Relaxed surfaces of SiCl2Br2 (P21/c)

Miller indices refer to the conventional cell with roughly a = 9.8 Å, b = 6.5 Å, c = 9.8 Å, beta = 102.9°. A slab's termination, or an adsorbate's site, needn't be the most stable one. Unless it was free, the lattice is the bulk crystal's, which may come from another functional.

A (100) slab (16 Br, 16 Cl and 8 Si atoms), relaxed in r2SCAN+rVV10:
40
Lattice="6.4339 0 0 0 9.881 0 0 0 31.6466" pbc="T T F"
Cl 3.748 2.136 6.957
Cl 5.903 7.076 6.957
Br 0.534 3.976 7.959
Br 2.682 8.917 7.959
Si 3.743 0.86 8.532
Si 5.907 5.801 8.532
Cl 5.654 0.423 9.053
Cl 3.997 5.363 9.053
Br 2.731 1.802 10.231
Br 0.486 6.742 10.231
Br 5.976 3.12 11.776
Br 3.675 8.061 11.776
Cl 2.445 4.513 13.002
Cl 0.772 9.453 13.002
Si 0.519 4.089 13.48
Si 2.698 9.03 13.48
Br 3.757 0.996 13.977
Br 5.894 5.937 13.977
Cl 0.484 2.84 15.079
Cl 2.733 7.781 15.079
Cl 3.701 4.109 16.568
Cl 5.949 9.05 16.568
Br 2.677 1.013 17.67
Br 0.54 5.953 17.67
Si 3.736 2.86 18.166
Si 5.915 7.8 18.166
Cl 5.662 2.436 18.645
Cl 3.989 7.377 18.645
Br 2.759 3.829 19.87
Br 0.458 8.77 19.87
Br 3.703 0.207 21.416
Br 5.948 5.148 21.416
Cl 0.78 1.586 22.593
Cl 2.437 6.526 22.593
Si 2.69 1.148 23.115
Si 0.526 6.089 23.115
Br 3.751 2.973 23.688
Br 5.899 7.913 23.688
Cl 0.531 4.813 24.69
Cl 2.686 9.754 24.69

A (100) slab (16 Br, 16 Cl and 8 Si atoms), relaxed in r2SCAN+rVV10:
40
Lattice="6.4339 0 0 0 9.881 0 0 0 31.5923" pbc="T T F"
Br 6.177 1.126 6.871
Br 3.474 6.067 6.871
Cl 2.53 2.544 8.301
Cl 0.687 7.485 8.301
Si 0.582 2.107 8.641
Si 2.635 7.047 8.641
Br 5.913 3.953 9.043
Br 3.738 8.894 9.043
Cl 0.442 0.87 10.243
Cl 2.775 5.811 10.243
Cl 3.7 2.128 11.746
Cl 5.95 7.069 11.746
Br 0.537 3.957 12.8
Br 2.68 8.898 12.8
Si 3.731 0.86 13.329
Si 5.92 5.801 13.329
Cl 5.655 0.437 13.813
Cl 3.996 5.377 13.813
Br 2.74 1.81 15.035
Br 0.477 6.75 15.035
Br 5.957 3.131 16.557
Br 3.694 8.071 16.557
Cl 2.438 4.504 17.779
Cl 0.779 9.444 17.779
Si 0.514 4.08 18.264
Si 2.703 9.021 18.264
Br 3.754 0.983 18.793
Br 5.897 5.924 18.793
Cl 0.484 2.812 19.847
Cl 2.733 7.753 19.847
Cl 3.659 4.07 21.35
Cl 5.992 9.011 21.35
Br 2.696 0.987 22.549
Br 0.521 5.928 22.549
Si 3.799 2.834 22.951
Si 5.852 7.774 22.951
Cl 5.747 2.396 23.291
Cl 3.904 7.337 23.291
Br 2.96 3.814 24.721
Br 0.257 8.755 24.721

A (011) slab (16 Br, 16 Cl and 8 Si atoms), relaxed in r2SCAN+rVV10:
40
Lattice="9.8198 0 0 -2.0212 11.6165 0 0 0 24.2405" pbc="T T F"
Cl 6.89 8.367 6.989
Cl 5.207 5.558 7.381
Cl 1.914 3.786 7.84
Br 9.384 0.48 7.881
Cl 4.191 10.799 8.229
Si 6.523 6.831 8.256
Br 8.389 5.77 8.684
Br 2.024 7.607 8.711
Si 7.553 0.438 9.083
Br 6.702 2.447 9.197
Br 3.111 1.156 9.717
Si 2.262 3.17 9.741
Br 5.664 7.594 10.118
Br -0.676 9.464 10.16
Cl 3.566 4.448 10.626
Si 1.196 8.409 10.573
Br 0.38 3.158 10.859
Cl 5.969 11.393 10.952
Cl 2.527 9.696 11.405
Cl 0.841 6.891 11.872
Cl 6.958 4.725 12.369
Cl 5.272 1.921 12.836
Cl 1.829 0.224 13.289
Br 7.418 8.458 13.381
Cl 4.233 7.168 13.615
Si 6.602 3.208 13.668
Br 8.474 2.152 14.081
Br 2.134 4.022 14.122
Si 5.537 8.447 14.499
Br 4.687 10.461 14.524
Br 1.097 9.169 15.043
Si 0.246 11.178 15.157
Br 5.775 4.01 15.529
Br -0.59 5.847 15.557
Cl 3.608 0.818 16.012
Si 1.276 4.785 15.984
Cl 5.885 7.831 16.4
Br -1.586 11.137 16.36
Cl 2.591 6.058 16.859
Cl 0.909 3.249 17.252

A (111) slab (24 Br, 24 Cl and 12 Si atoms), relaxed in r2SCAN+rVV10:
60
Lattice="11.7398 0 0 1.8354 11.6473 0 0 0 28.1012" pbc="T T F"
Cl 12.007 8.541 6.953
Br 10.654 0.568 8.108
Br 8.367 3.308 8.222
Cl 3.649 9.34 8.164
Si 11.065 8.137 8.702
Br 9.034 8.95 8.652
Cl 2.012 3.008 8.891
Cl 6.116 11.409 8.894
Br 10.983 5.969 8.987
Si 9.416 1.805 9.421
Si 4.701 10.187 9.678
Br 5.189 3.269 10.185
Br 2.939 6.051 10.207
Cl 12.097 8.986 10.229
Cl 8.057 0.643 10.374
Si 3.093 3.876 10.37
Cl 10.58 2.723 10.805
Br 5.668 8.615 10.856
Br 3.34 11.336 10.946
Cl 8.194 5.733 11.46
Cl 2.375 3.274 12.171
Br 9.108 9.309 12.599
Br 4.945 0.38 12.738
Cl 11.693 6.265 12.759
Si 7.435 5.157 13.251
Cl 2.451 8.363 13.317
Br 7.575 2.984 13.439
Br 5.339 5.774 13.389
Cl 12.129 11.609 13.361
Si 7.81 10.489 13.907
Si 12.817 7.155 14.194
Br 1.713 0.223 14.712
Br 11.217 3.013 14.663
Cl 8.498 6.035 14.74
Cl 6.436 9.281 14.784
Si 11.356 0.839 14.85
Cl 8.934 11.379 15.342
Br 2.107 5.617 15.364
Br 11.519 8.336 15.502
Cl 4.677 2.723 15.93
Cl 10.598 0.264 16.641
Br 5.548 6.308 17.155
Br 3.219 9.029 17.245
Cl 8.212 3.274 17.296
Si 3.959 2.121 17.731
Cl 10.735 5.354 17.727
Br 1.863 2.728 17.917
Cl 8.531 8.658 17.872
Br 5.948 11.593 17.894
Si 4.186 7.458 18.423
Si 9.376 4.191 18.68
Br 7.809 0.028 19.115
Cl 5.04 2.988 19.21
Cl 2.772 6.235 19.208
Br 11.593 8.694 19.45
Si 9.562 9.507 19.399
Br 10.425 2.689 19.879
Cl 5.238 8.304 19.937
Br 8.138 5.428 19.993
Cl 8.62 9.103 21.148

A (11-1) slab (24 Br, 24 Cl and 12 Si atoms), relaxed in r2SCAN+rVV10:
60
Lattice="11.7398 0 0 -5.2166 10.5742 0 0 0 28.6941" pbc="T T F"
Cl 7.167 4.31 6.938
Br 7.653 0.443 7.266
Br 4.417 6.105 7.975
Cl 1.196 1.42 8.181
Si 5.765 4.434 8.398
Br -3.695 8.118 8.389
Cl 4.698 2.711 8.453
Br 10.061 3.075 9.104
Cl 1.557 8.338 9.223
Si 2.628 10.061 9.225
Si 0.408 2.633 9.6
Br 4.729 9.608 9.636
Cl 1.468 4.363 9.656
Br 6.75 4.741 10.328
Si -2.741 8.279 10.356
Cl -1.622 9.968 10.427
Cl 7.132 0.726 10.665
Br -1.47 6.532 10.693
Br 0.515 1.649 11.55
Cl 7.572 8.366 11.797
Cl 3.631 6.562 11.89
Br 4.164 2.715 12.239
Cl 9.34 3.601 13.065
Br 0.942 8.377 13.071
Cl 1.147 4.954 13.371
Si 2.253 6.655 13.377
Br 4.407 10.248 13.392
Br 6.511 5.282 14.078
Cl -1.999 10.569 14.127
Si 4.296 1.712 14.178
Si 8.605 4.813 14.516
Br 6.39 1.243 14.616
Cl -2.056 6.531 14.567
Cl 0.015 1.571 15.323
Br 3.278 6.852 15.302
Si 5.432 10.445 15.317
Cl 3.561 2.925 15.629
Br 6.743 8.722 15.623
Br 8.737 3.81 16.455
Cl 4.054 10.538 16.804
Cl 0.113 8.734 16.897
Br 0.647 4.877 17.144
Cl 5.77 5.8 18.029
Br -2.585 10.567 18.001
Cl -2.433 7.132 18.267
Si -1.314 8.821 18.338
Br 6.152 1.785 18.366
Cl -0.307 2.163 19.038
Si 0.754 3.893 19.094
Br 2.956 7.492 19.058
Si 5.057 7.039 19.469
Cl 6.128 8.761 19.471
Br 2.84 3.451 19.59
Cl 8.203 3.815 20.241
Si 7.137 2.091 20.296
Br -0.36 8.982 20.305
Cl -0.034 5.105 20.513
Br 8.484 0.42 20.719
Br 5.249 6.083 21.428
Cl 5.734 2.215 21.756

A (10-2) slab (24 Br, 24 Cl and 12 Si atoms), relaxed in r2SCAN+rVV10:
60
Lattice="6.4339 0 0 0 20.0986 0 0 0 26.9908" pbc="T T F"
Br 0.403 4.065 6.88
Br 2.814 14.114 6.88
Br 5.906 0.093 7.179
Br 3.745 10.142 7.179
Cl 2.687 6.963 7.965
Cl 0.53 17.012 7.965
Cl 3.936 3.454 8.628
Si 2.723 8.873 8.644
Cl 5.715 13.503 8.628
Si 0.494 18.922 8.644
Si 5.861 4.058 8.841
Si 3.79 14.107 8.841
Cl 0.818 9.519 8.894
Cl 2.399 19.568 8.894
Cl 5.905 5.929 9.618
Cl 3.746 15.978 9.618
Br 0.471 2.69 10.194
Br 2.746 12.74 10.194
Br 3.783 8.955 10.556
Br 5.868 19.005 10.556
Br 2.657 5.432 11.696
Br 0.56 15.481 11.696
Br 3.667 1.629 11.966
Br 5.983 11.678 11.966
Cl 0.498 8.439 12.659
Cl 2.719 18.489 12.659
Cl 5.657 4.896 13.317
Cl 3.994 14.945 13.317
Si 2.698 0.281 13.394
Si 0.519 10.33 13.394
Si 3.736 5.485 13.597
Si 5.915 15.534 13.597
Cl 0.777 0.87 13.674
Cl 2.44 10.919 13.674
Cl 3.715 7.375 14.332
Cl 5.935 17.425 14.332
Br 2.766 4.136 15.025
Br 0.451 14.186 15.025
Br 3.777 0.334 15.295
Br 5.874 10.383 15.295
Br 0.566 6.859 16.435
Br 2.651 16.909 16.435
Br 5.963 3.075 16.796
Br 3.688 13.124 16.796
Cl 2.688 9.886 17.372
Cl 0.529 19.935 17.372
Si 0.573 1.708 18.15
Cl 4.035 6.296 18.096
Si 2.644 11.757 18.15
Cl 5.616 16.345 18.096
Si 5.94 6.942 18.347
Si 3.711 16.991 18.347
Cl 2.498 2.312 18.363
Cl 0.719 12.361 18.363
Cl 5.904 8.852 19.026
Cl 3.746 18.901 19.026
Br 0.528 5.672 19.812
Br 2.689 15.722 19.812
Br 6.03 1.701 20.111
Br 3.62 11.75 20.111

A (102) slab (24 Br, 24 Cl and 12 Si atoms), relaxed in r2SCAN+rVV10:
60
Lattice="6.4339 0 0 0 23.722 0 0 0 26.0676" pbc="T T F"
Cl 5.639 9.67 7.011
Cl 4.012 21.531 7.011
Br 5.903 5.872 7.835
Br 3.748 17.733 7.835
Cl 2.468 4.327 8.519
Cl 0.749 16.188 8.519
Br 2.751 0.382 8.923
Br 6.032 2.449 8.858
Si 5.826 10.333 8.919
Br 0.466 12.243 8.923
Br 3.619 14.31 8.858
Si 3.825 22.194 8.919
Si 0.524 4.419 9.087
Si 2.693 16.28 9.087
Cl 3.972 10.593 9.697
Cl 5.679 22.454 9.697
Br 0.506 8.865 10.097
Br 2.711 20.726 10.097
Cl 0.429 4.99 11.031
Cl 3.681 6.892 11.003
Cl 2.788 16.851 11.031
Cl 5.97 18.753 11.003
Br 3.758 3 11.903
Br 5.893 14.861 11.903
Cl 0.776 1.375 12.503
Cl 2.441 13.236 12.503
Br 5.968 11.429 12.9
Br 3.682 23.29 12.9
Si 3.729 7.452 12.952
Si 5.922 19.313 12.952
Si 2.705 1.515 13.115
Si 0.512 13.376 13.115
Br 2.752 9.398 13.168
Br 0.465 21.259 13.168
Cl 5.658 7.591 13.565
Cl 3.993 19.452 13.565
Br 2.676 5.967 14.164
Br 0.541 17.828 14.164
Cl 6.005 3.977 15.036
Cl 3.646 15.838 15.036
Cl 2.753 2.074 15.064
Cl 0.464 13.935 15.064
Br 5.928 0.101 15.97
Br 3.723 11.962 15.97
Cl 0.755 10.235 16.371
Cl 2.462 22.096 16.371
Si 5.91 4.547 16.98
Si 3.741 16.408 16.98
Br 3.683 8.584 17.145
Si 2.609 10.495 17.149
Br 5.968 20.445 17.145
Si 0.608 22.356 17.149
Br 0.402 6.517 17.209
Br 2.815 18.378 17.209
Cl 3.966 4.639 17.549
Cl 5.685 16.5 17.549
Br 0.531 3.094 18.232
Br 2.686 14.955 18.232
Cl 2.422 11.158 19.057
Cl 0.795 23.019 19.057

A (110) slab (16 Br, 16 Cl and 8 Si atoms), relaxed in r2SCAN+rVV10:
40
Lattice="9.881 0 0 2.0087 11.5667 0 0 0 24.4944" pbc="T T F"
Br 8.832 6.923 6.864
Br 0.99 0.404 7.397
Cl 7.755 1.828 7.687
Br 5.893 5.267 8.042
Si 9.017 0.503 8.557
Si 7.796 6.167 8.64
Br 10.069 10.101 8.618
Cl 2.343 6.639 8.713
Cl 4.552 0.252 9.166
Cl 2.862 3.065 9.567
Cl 8.961 4.793 9.566
Cl 7.439 7.699 9.921
Br 3.868 9.322 10.24
Cl 9.437 1.111 10.448
Si 4.104 1.739 10.471
Si 2.867 7.395 10.519
Br 5.935 2.766 11.082
Cl 4.13 6.106 11.446
Br 10.951 7.662 11.736
Br 3.108 0.888 12.224
Br 8.782 10.678 12.27
Br 0.939 3.905 12.758
Cl 7.759 5.461 13.048
Br 5.955 8.801 13.412
Si 9.022 4.171 13.975
Si 7.785 9.828 14.024
Cl 2.453 10.456 14.047
Br 8.022 2.245 14.255
Cl 4.451 3.868 14.573
Cl 2.929 6.774 14.929
Cl 9.028 8.502 14.927
Cl 7.338 11.315 15.328
Cl 9.547 4.928 15.781
Br 1.82 1.466 15.876
Si 4.094 5.4 15.854
Si 2.873 11.063 15.937
Br 5.997 6.3 16.453
Cl 4.134 9.739 16.807
Br 10.9 11.163 17.097
Br 3.058 4.644 17.63

A (23-2) slab (48 Br, 48 Cl and 24 Si atoms), relaxed in r2SCAN+rVV10:
120
Lattice="12.4244 0 0 -6.0666 26.2965 0 0 0 26.8144" pbc="T T F"
Br 4.878 3.822 6.849
Br 4.46 10.238 6.899
Cl 7.529 12.69 7.033
Cl 8.092 6.061 7.089
Br 4.544 0.734 8.615
Si 5.486 2.708 8.635
Br 7.99 9.173 8.568
Cl 7.502 2.516 8.654
Br 4.426 7.119 8.668
Si 8.714 7.112 8.705
Cl 1.71 9.23 8.698
Si 3.736 9.197 8.683
Br -1.228 13.635 8.706
Si 6.895 13.641 8.708
Br 7.617 15.706 8.698
Cl 10.744 7.11 8.75
Cl 4.868 13.641 8.75
Br -1.673 20.074 8.813
Cl 1.391 22.583 8.923
Cl 1.916 15.951 8.958
Cl 4.903 3.717 10.295
Cl 4.442 10.13 10.342
Br 1.839 19.054 10.45
Br 7.942 6.177 10.525
Br -1.41 10.538 10.488
Si -0.585 12.563 10.507
Br 7.661 12.594 10.47
Br 10.8 3.527 10.638
Cl 1.439 12.482 10.553
Br -1.664 16.971 10.619
Si 2.548 16.987 10.581
Cl 4.577 16.972 10.626
Si -2.386 19.037 10.605
Cl 8.011 19.036 10.602
Cl -1.261 23.54 10.643
Si 0.768 23.506 10.618
Br 5.07 23.482 10.571
Br 1.532 25.554 10.663
Cl 1.35 6.097 10.86
Cl -4.259 25.742 10.908
Cl -1.249 13.546 12.155
Br 1.763 2.576 12.34
Cl -1.708 19.998 12.258
Br 4.886 20.379 12.332
Cl 7.978 2.644 12.403
Br 1.768 16.051 12.397
Cl -4.696 22.325 12.44
Br 1.5 22.405 12.361
Si 5.704 22.405 12.372
Si 2.467 0.51 12.502
Cl 4.497 0.49 12.535
Si 10.006 2.589 12.45
Si 0.688 7.016 12.543
Cl -1.341 7.056 12.525
Br 4.873 7.061 12.522
Br 4.562 13.357 12.476
Br 10.675 0.508 12.562
Br 1.453 9.062 12.623
Cl 8.025 9.371 12.727
Cl 7.593 15.875 12.798
Cl 5.025 23.384 14.016
Cl 10.66 3.592 14.087
Br 4.808 3.901 14.192
Br 1.388 5.902 14.292
Si 5.573 5.947 14.272
Cl 7.602 5.908 14.289
Cl 1.764 12.473 14.28
Si 3.793 12.453 14.313
Br 8.01 12.456 14.252
Br -4.368 25.903 14.339
Cl -1.717 10.319 14.411
Si 8.679 10.375 14.364
Cl 4.89 16.935 14.375
Si 6.914 16.854 14.443
Br -1.574 23.209 14.417
Br 4.497 10.388 14.474
Br -1.306 16.855 14.453
Br 7.732 18.881 14.483
Cl 1.902 19.262 14.556
Cl 1.443 25.713 14.66
Cl 4.453 13.518 15.906
Cl 4.91 6.866 15.955
Br 7.885 9.437 16.177
Br -1.338 13.706 16.152
Cl 1.455 15.72 16.171
Si -0.573 15.754 16.197
Br 7.548 15.778 16.244
Si 2.58 20.222 16.21
Cl 4.608 20.224 16.212
Cl -4.383 22.288 16.189
Si -2.354 22.273 16.234
Br 1.859 22.289 16.195
Si 6.846 0.4 16.307
Br 11.024 0.37 16.344
Cl 4.821 0.481 16.261
Br 7.67 2.425 16.327
Br 10.743 6.786 16.289
Br -1.645 20.206 16.365
Cl 1.819 2.833 16.472
Cl 1.358 9.247 16.519
Cl -1.197 16.677 17.891
Cl -1.722 23.309 17.857
Br 1.867 19.186 18.001
Cl 4.55 3.734 18.116
Si 2.524 3.766 18.131
Br 1.835 5.844 18.146
Cl 7.941 5.854 18.064
Si 9.971 5.852 18.11
Br 5.002 23.554 18.117
Cl -4.674 25.619 18.064
Br 1.422 25.625 18.108
Si 5.723 25.619 18.106
Br 10.695 3.79 18.247
Si 0.775 10.255 18.179
Cl -1.241 10.447 18.161
Br 1.717 12.229 18.199
Cl 10.593 6.903 19.725
Cl 11.156 0.274 19.781
Br 1.801 2.725 19.916
Br 1.382 9.141 19.965

A (101) slab (16 Br, 16 Cl and 8 Si atoms), relaxed in r2SCAN+rVV10:
40
Lattice="6.4339 0 0 0 15.2891 0 0 0 26.076" pbc="T T F"
Br 5.88 14.131 6.83
Br 6.202 10.564 6.928
Cl 5.662 2.774 7.014
Cl 2.518 12.626 7.133
Si 0.574 12.455 7.677
Si 5.848 2.913 9.029
Br 0.483 4.758 9.535
Cl 0.441 12.498 9.701
Br 0.53 1.189 9.779
Cl 3.994 2.958 9.848
Br 3.634 6.783 10.022
Br 3.747 10.352 9.997
Cl 0.753 8.661 10.229
Cl 3.702 14.357 10.171
Si 2.699 8.606 10.796
Si 3.745 14.386 12.198
Cl 2.802 8.615 12.822
Cl 5.672 14.365 12.831
Br 2.76 0.917 12.912
Br 2.692 12.634 12.973
Br 5.909 6.497 13.103
Br 5.977 2.925 13.164
Cl 2.455 4.766 13.245
Cl 6.019 10.516 13.254
Si 0.528 4.745 13.878
Si 5.916 10.525 15.28
Cl 3.97 10.47 15.847
Cl 0.486 4.774 15.905
Br 0.53 8.779 16.079
Br 0.417 12.348 16.054
Cl 0.777 0.884 16.228
Br 3.747 2.653 16.297
Cl 3.658 6.633 16.375
Br 3.7 14.373 16.541
Si 2.631 0.929 17.047
Si 3.791 6.676 18.399
Cl 5.735 6.505 18.943
Cl 2.445 1.068 19.062
Br 2.985 8.567 19.148
Br 2.664 5 19.246

A (10-1) slab (16 Br, 16 Cl and 8 Si atoms), relaxed in r2SCAN+rVV10:
40
Lattice="6.4339 0 0 0 12.4244 0 0 0 31.0324" pbc="T T F"
Br 6.055 7.346 6.834
Si 0.559 6.747 8.721
Cl 2.498 7.333 8.732
Cl 0.479 4.73 8.897
Br 2.789 1.71 8.959
Br 5.937 7.683 10.393
Br 3.576 10.655 10.704
Cl 5.676 1.774 10.829
Si 3.757 2.433 10.786
Cl 3.73 4.458 10.802
Br 2.695 1.69 12.55
Cl 2.73 7.918 12.617
Si 2.667 9.945 12.567
Cl 0.74 10.568 12.65
Br 0.54 4.813 12.863
Br 3.765 10.745 14.282
Br 5.953 1.388 14.595
Cl 3.998 4.924 14.608
Si 5.919 5.579 14.618
Cl 5.939 7.606 14.583
Si 0.515 0.682 16.414
Cl 2.435 1.336 16.425
Br 0.481 4.872 16.437
Cl 0.495 11.079 16.449
Br 2.669 7.94 16.75
Br 5.894 1.448 18.17
Cl 5.694 8.117 18.383
Cl 3.704 10.767 18.415
Br 3.739 4.57 18.482
Si 3.766 8.74 18.466
Cl 2.704 1.802 20.231
Si 2.677 3.828 20.246
Cl 0.758 4.487 20.203
Br 2.858 8.03 20.328
Br 0.497 11.002 20.639
Cl 5.955 1.531 22.135
Br 3.644 4.551 22.074
Cl 3.936 11.352 22.3
Si 5.875 11.938 22.311
Br 0.379 11.339 24.198

A (21-2) slab (32 Br, 32 Cl and 16 Si atoms), relaxed in r2SCAN+rVV10:
80
Lattice="12.4244 0 0 -6.1637 14.9671 0 0 0 29.0921" pbc="T T F"
Br 5.047 2.269 6.883
Br 4.492 13.205 7.046
Si 5.628 2.055 8.985
Br -4.45 13.052 9.024
Cl 7.644 1.889 9.109
Br 1.378 9.272 9.114
Cl 1.739 13.098 9.093
Si 3.766 13.125 9.11
Cl 1.308 5.831 9.205
Cl 8.133 9.619 9.175
Br 4.684 0.276 9.836
Cl 5.033 3.695 10.015
Si -3.695 11.311 10.116
Br 4.503 11.321 10.106
Cl 4.419 14.761 10.117
Cl -1.359 7.516 10.221
Si 0.668 7.495 10.173
Br 4.978 7.527 10.168
Cl -1.667 11.368 10.158
Br 10.704 3.686 10.369
Br 1.76 3.57 12.219
Br 1.439 7.483 12.221
Br -4.473 11.325 12.159
Cl 7.645 7.403 12.345
Si 5.62 7.454 12.263
Cl 7.951 3.662 12.429
Si 9.978 3.662 12.435
Cl 1.823 0.139 12.477
Cl 1.322 11.394 12.512
Br 1.412 14.844 12.526
Br 4.799 5.668 13.221
Cl 4.95 9.109 13.227
Si 2.455 1.844 13.372
Cl 4.483 1.856 13.449
Cl -1.77 5.308 13.409
Br 10.697 1.865 13.456
Si 0.668 13.037 13.507
Cl -1.36 13.06 13.504
Br 4.866 13.059 13.52
Br -1.656 9.121 13.685
Br 1.656 1.942 15.407
Br 1.727 9.198 15.636
Cl 7.941 9.207 15.643
Cl -4.804 12.97 15.588
Br 1.395 12.971 15.573
Si 5.593 12.993 15.585
Cl 1.77 5.755 15.683
Si -2.455 9.219 15.72
Cl 7.474 1.954 15.865
Br 7.626 5.394 15.871
Cl -1.823 10.924 16.616
Br 4.849 11.186 16.566
Cl 4.938 14.636 16.58
Cl 4.78 3.66 16.747
Si 2.447 7.4 16.657
Cl 4.474 7.401 16.663
Si 6.804 3.609 16.829
Br -1.439 3.58 16.871
Br -1.76 7.493 16.874
Br -1.69 14.705 16.933
Br 1.72 7.377 18.723
Cl 1.359 3.547 18.871
Br 7.446 3.535 18.925
Si -0.668 3.568 18.919
Cl -4.496 14.662 18.934
Cl 1.841 11.269 18.975
Si -2.469 14.719 18.976
Br 1.757 14.709 18.986
Cl 7.391 7.368 19.077
Br 7.741 10.787 19.256
Cl 4.291 1.444 19.917
Cl -1.308 5.232 19.887
Br 11.046 1.791 19.979
Cl 4.781 9.174 19.983
Si 2.495 12.905 19.982
Cl 4.522 12.932 20
Si 6.796 9.007 20.107
Br -1.713 12.977 20.068
Br 1.769 12.825 22.046
Br 7.377 8.793 22.209

A (20-1) slab (24 Br, 24 Cl and 12 Si atoms), relaxed in r2SCAN+rVV10:
60
Lattice="6.4339 0 0 0 20.1884 0 0 0 30.7507" pbc="T T F"
Br 3.638 9.207 6.897
Cl 0.756 9.93 8.645
Br 2.675 0.539 8.688
Si 2.697 9.396 8.866
Br 6.213 13.813 9.19
Cl 3.645 3.782 9.267
Cl 2.785 7.611 9.822
Br 3.743 10.921 10.037
Si 3.687 1.916 10.058
Cl 5.612 1.331 10.309
Br 0.459 4.946 11.043
Cl 2.565 14.394 11.121
Si 0.616 13.849 11.214
Br 3.617 18.205 11.62
Cl 5.926 8.175 11.712
Br 2.672 1.933 11.997
Cl 0.465 12.004 12.043
Br 5.954 15.294 12.438
Si 5.897 6.289 12.453
Cl 3.979 5.683 12.722
Cl 0.751 18.836 13.414
Br 2.679 9.253 13.463
Si 2.679 18.237 13.599
Br 5.936 2.386 13.993
Cl 3.708 12.486 14.017
Br 0.507 6.261 14.379
Cl 2.74 16.377 14.405
Si 3.725 10.62 14.811
Br 3.752 19.624 14.906
Cl 5.646 10.012 15.055
Cl 2.429 3.021 15.696
Br 0.535 13.598 15.844
Si 0.508 2.414 15.94
Cl 5.957 16.845 16.346
Br 3.724 6.773 16.372
Cl 0.491 0.548 16.733
Br 2.719 10.647 16.758
Si 5.896 14.985 17.152
Br 5.896 3.78 17.287
Cl 3.968 14.387 17.337
Cl 0.763 7.35 18.028
Si 2.681 6.745 18.297
Br 2.737 17.928 18.312
Cl 3.682 1.029 18.708
Br 5.889 11.1 18.754
Cl 2.709 4.858 19.038
Br 0.4 15.017 19.131
Si 3.833 19.373 19.537
Cl 5.782 18.828 19.629
Br 3.676 8.088 19.707
Cl 2.395 11.702 20.442
Br 0.526 2.112 20.714
Si 0.47 11.118 20.692
Cl 6.002 5.423 20.929
Cl 0.428 9.251 21.484
Br 2.996 19.409 21.56
Si 5.914 3.638 21.884
Cl 3.973 3.104 22.106
Br 5.892 12.495 22.063
Br 0.421 3.827 23.854

A (010) slab (16 Br, 16 Cl and 8 Si atoms), relaxed in r2SCAN+rVV10:
40
Lattice="9.8198 0 0 -2.0212 9.672 0 0 0 27.8479" pbc="T T F"
Br -0.587 6.784 6.907
Br 2.04 4.361 6.993
Cl 2.603 7.637 7.891
Si 1.231 6.151 7.954
Cl 2.063 0.741 8.239
Cl 0.782 5.736 9.887
Br 6.713 0.398 10.091
Br 7.358 7.678 10.113
Si 2.295 1.345 10.159
Cl 3.604 2.896 10.22
Br 0.365 1.988 10.967
Si 5.546 8.35 11.143
Cl 4.198 6.836 11.188
Br 1.056 9.357 11.347
Cl 6.958 4.058 11.504
Cl 6.006 8.883 13.047
Br 2.087 4.465 13.344
Cl 5.278 1.961 13.436
Si 6.581 3.516 13.423
Br -0.654 6.768 13.468
Br 8.453 2.904 14.38
Si 1.217 6.156 14.425
Cl 2.52 7.711 14.412
Br 5.712 5.207 14.504
Cl 1.792 0.789 14.801
Cl 0.84 5.614 16.344
Br 6.742 0.315 16.5
Si 2.252 1.322 16.705
Cl 3.6 2.836 16.66
Br 7.434 7.684 16.881
Cl 4.194 6.776 17.628
Br 0.441 1.995 17.735
Si 5.504 8.327 17.689
Br 1.086 9.274 17.757
Cl 7.017 3.937 17.96
Cl 5.736 8.931 19.609
Si 6.568 3.521 19.894
Cl 5.195 2.035 19.957
Br 8.386 2.888 20.941
Br 5.758 5.311 20.855

A (001) slab (16 Br, 16 Cl and 8 Si atoms), relaxed in r2SCAN+rVV10:
40
Lattice="6.4339 0 0 0 9.8198 0 0 0 34.1764" pbc="T T F"
Cl 5.716 7.171 7.026
Br 0.535 0.478 7.753
Si 5.896 8.544 8.509
Cl 4.042 9.093 9.115
Br 5.885 4.023 9.373
Br 0.57 7.668 10.178
Cl 2.452 2.839 10.588
Si 0.522 3.205 11.098
Br 6.005 1.343 11.743
Cl 3.713 6.254 11.8
Cl 0.48 4.541 12.624
Br 2.757 9.42 12.762
Si 3.743 7.556 13.354
Cl 5.668 7.942 13.866
Br 3.772 3.09 14.277
Br 2.683 6.684 15.057
Cl 0.779 1.864 15.472
Si 2.705 2.24 15.987
Br 3.674 0.376 16.603
Cl 5.958 5.252 16.646
Cl 2.741 3.557 17.53
Br 0.458 8.433 17.574
Si 5.922 6.569 18.189
Cl 3.996 6.945 18.705
Br 5.9 2.125 19.12
Br 0.555 5.719 19.9
Cl 2.451 0.867 20.311
Si 0.526 1.253 20.822
Br 5.974 9.209 21.415
Cl 3.697 4.269 21.552
Cl 0.496 2.556 22.376
Br 2.788 7.466 22.434
Si 3.739 5.604 23.078
Cl 5.669 5.97 23.589
Br 3.787 1.141 23.998
Br 2.668 4.786 24.803
Cl 0.826 9.536 25.061
Si 2.679 0.265 25.668
Br 3.752 8.331 26.423
Cl 2.499 1.638 27.15
